Relaxed structures from a DFT study of N on Se's site in free-standing monolayer 1T-PtSe2

They can include metastable forms and reference structures, such as a clean host or a free molecule. Learned potentials proposed many of the starting structures, and made any amorphous part.

A slab (NPt25Se49, charge -1), relaxed in HSE06:
75
Lattice="18.4601 0 0 -9.23 15.9869 0 0 0 19" pbc="T T F"
Se 1.868 1.053 8.058
Se 16.592 1.053 8.058
Se 0 4.289 8.058
Se 5.558 1.087 8.222
Se 12.902 1.087 8.221
Se 3.708 4.273 8.245
Se 14.752 4.273 8.244
Se -1.875 7.467 8.221
Se 1.875 7.467 8.221
Se 0 10.653 8.234
Se -5.547 13.827 8.222
Se 5.547 13.827 8.221
Se 9.23 13.837 8.245
Se -1.851 13.858 8.235
Se 1.85 13.858 8.234
Se 9.23 1.088 8.273
Se 7.384 4.271 8.33
Se 11.076 4.271 8.33
Se 5.545 7.457 8.33
Se 12.915 7.457 8.33
Se -3.711 10.647 8.273
Se 3.711 10.647 8.272
Se 7.391 10.654 8.33
Se 11.069 10.654 8.33
Se 9.23 7.461 8.366
Pt 0 0.151 9.381
Pt -1.715 3.122 9.381
Pt 1.715 3.122 9.381
Pt 3.676 0.009 9.457
Pt 7.377 0.003 9.545
Pt 11.083 0.003 9.545
Pt 14.784 0.009 9.456
Pt 0 6.377 9.456
Pt -1.845 9.585 9.545
Pt 1.845 9.585 9.545
Pt -3.698 12.794 9.545
Pt 0 12.79 9.534
Pt 3.698 12.794 9.544
Pt 5.501 3.187 9.574
Pt 9.23 3.194 9.615
Pt 12.959 3.187 9.573
Pt -3.665 6.368 9.573
Pt 3.665 6.368 9.574
Pt 7.374 6.389 9.647
Pt 11.086 6.389 9.647
Pt -5.535 9.594 9.615
Pt 5.535 9.594 9.615
Pt 9.23 9.603 9.647
Pt -7.393 12.827 9.574
Pt 7.393 12.827 9.573
N 0 2.132 10.2
Se 3.565 2.112 10.762
Se 14.895 2.112 10.762
Se -1.766 5.229 10.762
Se 1.765 5.229 10.762
Se 0 8.487 10.818
Se -1.84 11.727 10.843
Se 1.84 11.727 10.843
Se -3.726 14.941 10.818
Se 0 14.915 10.843
Se 3.726 14.941 10.817
Se -7.43 15.041 10.763
Se 7.43 15.041 10.762
Se 7.359 2.108 10.884
Se 11.102 2.108 10.883
Se 5.491 5.302 10.9
Se 9.23 5.313 10.942
Se 12.969 5.302 10.899
Se -3.659 8.516 10.884
Se 3.658 8.516 10.884
Se 7.37 8.535 10.942
Se 11.09 8.534 10.942
Se -5.53 11.758 10.884
Se 5.53 11.758 10.883
Se 9.23 11.778 10.9

A slab (NPt25Se49, charge +1), relaxed in rev-vdW-DF2:
75
Lattice="18.5935 0 0 -9.2967 16.1024 0 0 0 19" pbc="T T F"
Se 1.938 1.027 8.046
Se 16.656 1.027 8.047
Se 0 4.385 8.045
Se 5.601 1.071 8.247
Se 12.993 1.071 8.247
Se -1.869 7.535 8.246
Se 1.869 7.535 8.246
Se -5.564 13.937 8.247
Se 5.564 13.937 8.247
Se 9.297 1.07 8.3
Se 3.679 4.27 8.26
Se 7.426 4.286 8.309
Se 11.167 4.286 8.31
Se 14.915 4.27 8.259
Se 5.565 7.509 8.309
Se 9.297 7.514 8.324
Se 13.028 7.509 8.309
Se -3.716 10.737 8.299
Se 0 10.741 8.297
Se 3.716 10.737 8.299
Se 7.436 10.749 8.308
Se 11.158 10.749 8.308
Se -1.854 13.953 8.298
Se 1.854 13.953 8.298
Se 9.297 14.003 8.259
Pt 0.001 0.153 9.426
Pt -1.728 3.144 9.423
Pt 1.727 3.144 9.423
Pt 3.719 -0.001 9.521
Pt 14.875 -0.001 9.521
Pt 0 6.441 9.519
Pt 7.434 0.002 9.614
Pt 11.16 0.002 9.614
Pt 5.539 3.209 9.591
Pt 9.297 3.215 9.63
Pt 13.055 3.209 9.591
Pt -3.69 6.413 9.59
Pt 3.689 6.412 9.59
Pt 7.428 6.435 9.634
Pt 11.166 6.435 9.634
Pt -5.574 9.664 9.629
Pt -1.859 9.657 9.613
Pt 1.859 9.657 9.613
Pt 5.573 9.664 9.629
Pt 9.297 9.673 9.633
Pt -7.447 12.921 9.59
Pt -3.723 12.884 9.613
Pt 0 12.882 9.629
Pt 3.723 12.884 9.613
Pt 7.447 12.922 9.59
N 0 2.147 9.942
Se 3.595 2.14 10.835
Se 14.999 2.14 10.836
Se -1.792 5.264 10.835
Se 1.791 5.263 10.835
Se -7.493 15.139 10.836
Se 7.494 15.139 10.837
Se 7.404 2.154 10.931
Se 11.189 2.154 10.93
Se 5.542 5.346 10.932
Se 13.052 5.347 10.931
Se 0 8.544 10.916
Se -3.708 8.556 10.929
Se 3.708 8.556 10.929
Se -5.601 11.834 10.93
Se -1.867 11.804 10.95
Se 1.867 11.804 10.95
Se 5.601 11.834 10.929
Se 9.297 11.85 10.931
Se -3.756 15.051 10.918
Se 3.757 15.051 10.918
Se 9.297 5.365 10.955
Se 7.435 8.59 10.954
Se 11.158 8.59 10.954
Se 0 15.038 10.95

A slab (NPt25Se49, net moment 1 μB), relaxed in rev-vdW-DF2:
75
Lattice="18.5935 0 0 -9.2967 16.1024 0 0 0 19" pbc="T T F"
Se 1.912 1.044 8.04
Se 16.682 1.044 8.04
Se 0 4.353 8.042
Se 5.599 1.083 8.225
Se 12.995 1.083 8.226
Se -1.878 7.528 8.226
Se 1.878 7.528 8.226
Se -5.576 13.932 8.227
Se 5.576 13.933 8.226
Se 9.297 1.082 8.275
Se 3.703 4.285 8.251
Se 7.431 4.294 8.308
Se 11.162 4.295 8.307
Se 14.891 4.285 8.252
Se 5.575 7.509 8.308
Se 9.297 7.515 8.331
Se 13.018 7.509 8.308
Se -3.727 10.731 8.277
Se 0 10.736 8.259
Se 3.727 10.731 8.276
Se 7.441 10.74 8.308
Se 11.153 10.74 8.309
Se -1.859 13.955 8.259
Se 1.859 13.955 8.259
Se 9.297 13.974 8.251
Pt 0 0.131 9.404
Pt -1.748 3.156 9.406
Pt 1.748 3.155 9.405
Pt 3.71 0.005 9.491
Pt 14.883 0.005 9.492
Pt 0 6.432 9.492
Pt 7.432 0.002 9.582
Pt 11.161 0.002 9.581
Pt 5.542 3.211 9.585
Pt 9.297 3.217 9.62
Pt 13.051 3.211 9.586
Pt -3.693 6.415 9.586
Pt 3.693 6.415 9.586
Pt 7.429 6.436 9.64
Pt 11.165 6.436 9.64
Pt -5.576 9.663 9.621
Pt -1.859 9.656 9.582
Pt 1.859 9.656 9.582
Pt 5.576 9.663 9.621
Pt 9.297 9.672 9.641
Pt -7.447 12.917 9.587
Pt -3.723 12.885 9.582
Pt 0 12.882 9.586
Pt 3.723 12.885 9.582
Pt 7.447 12.918 9.586
N 0 2.148 10.02
Se 3.596 2.134 10.814
Se 14.997 2.135 10.814
Se -1.787 5.268 10.814
Se 1.787 5.268 10.813
Se -7.488 15.141 10.813
Se 7.488 15.141 10.812
Se 7.41 2.141 10.919
Se 11.184 2.14 10.919
Se 5.541 5.346 10.931
Se 13.053 5.346 10.931
Se 0 8.547 10.882
Se -3.699 8.568 10.92
Se 3.699 8.568 10.92
Se -5.586 11.835 10.921
Se -1.86 11.808 10.912
Se 1.861 11.808 10.911
Se 5.586 11.836 10.92
Se 9.296 11.852 10.932
Se -3.754 15.05 10.882
Se 0 15.031 10.911
Se 3.754 15.05 10.882
Se 9.297 5.359 10.959
Se 7.43 8.592 10.96
Se 11.163 8.592 10.96

A slab (NPt25Se49, charge -1), relaxed in rev-vdW-DF2:
75
Lattice="18.5935 0 0 -9.2967 16.1024 0 0 0 19" pbc="T T F"
Se 1.885 1.059 8.028
Se 16.709 1.059 8.028
Se 0 4.322 8.029
Se 5.6 1.093 8.207
Se 12.993 1.093 8.206
Se 3.732 4.301 8.233
Se 14.861 4.301 8.232
Se -1.887 7.523 8.206
Se 1.888 7.524 8.207
Se 0 10.732 8.228
Se -5.584 13.926 8.207
Se 5.584 13.926 8.207
Se 9.297 13.941 8.233
Se -1.862 13.957 8.229
Se 1.862 13.957 8.229
Se 9.297 1.093 8.264
Se 7.437 4.3 8.316
Se 11.156 4.3 8.315
Se 5.583 7.512 8.316
Se 9.297 7.515 8.35
Se 13.01 7.512 8.316
Se -3.736 10.725 8.264
Se 3.735 10.725 8.264
Se 7.443 10.732 8.316
Se 11.151 10.732 8.316
Pt 0 0.152 9.379
Pt -1.728 3.145 9.38
Pt 1.729 3.145 9.379
Pt 3.705 0.008 9.461
Pt 14.888 0.008 9.461
Pt 0 6.425 9.461
Pt 7.43 0.003 9.56
Pt 11.164 0.003 9.559
Pt 5.542 3.209 9.582
Pt 9.297 3.217 9.625
Pt 13.051 3.209 9.581
Pt -3.691 6.415 9.581
Pt 3.691 6.416 9.582
Pt -5.575 9.663 9.625
Pt -1.858 9.653 9.559
Pt 1.858 9.653 9.559
Pt 5.575 9.663 9.625
Pt -7.445 12.919 9.582
Pt -3.725 12.887 9.56
Pt 0 12.882 9.553
Pt 3.725 12.887 9.559
Pt 7.445 12.919 9.582
Pt 7.428 6.435 9.654
Pt 11.166 6.435 9.653
Pt 9.297 9.673 9.654
N 0 2.147 10.198
Se 3.586 2.128 10.787
Se 15.007 2.128 10.786
Se -1.777 5.261 10.786
Se 1.777 5.261 10.786
Se -7.488 15.154 10.786
Se 7.488 15.153 10.785
Se 7.411 2.125 10.918
Se 11.183 2.125 10.918
Se 5.531 5.34 10.931
Se 13.062 5.34 10.93
Se 0 8.545 10.854
Se -3.687 8.575 10.918
Se 3.687 8.575 10.918
Se -5.573 11.842 10.919
Se -1.854 11.811 10.883
Se 1.854 11.811 10.883
Se 5.573 11.843 10.918
Se 9.296 11.863 10.931
Se 0 15.023 10.883
Se -3.756 15.05 10.854
Se 3.755 15.05 10.853
Se 9.297 5.353 10.972
Se 7.425 8.595 10.972
Se 11.168 8.595 10.972
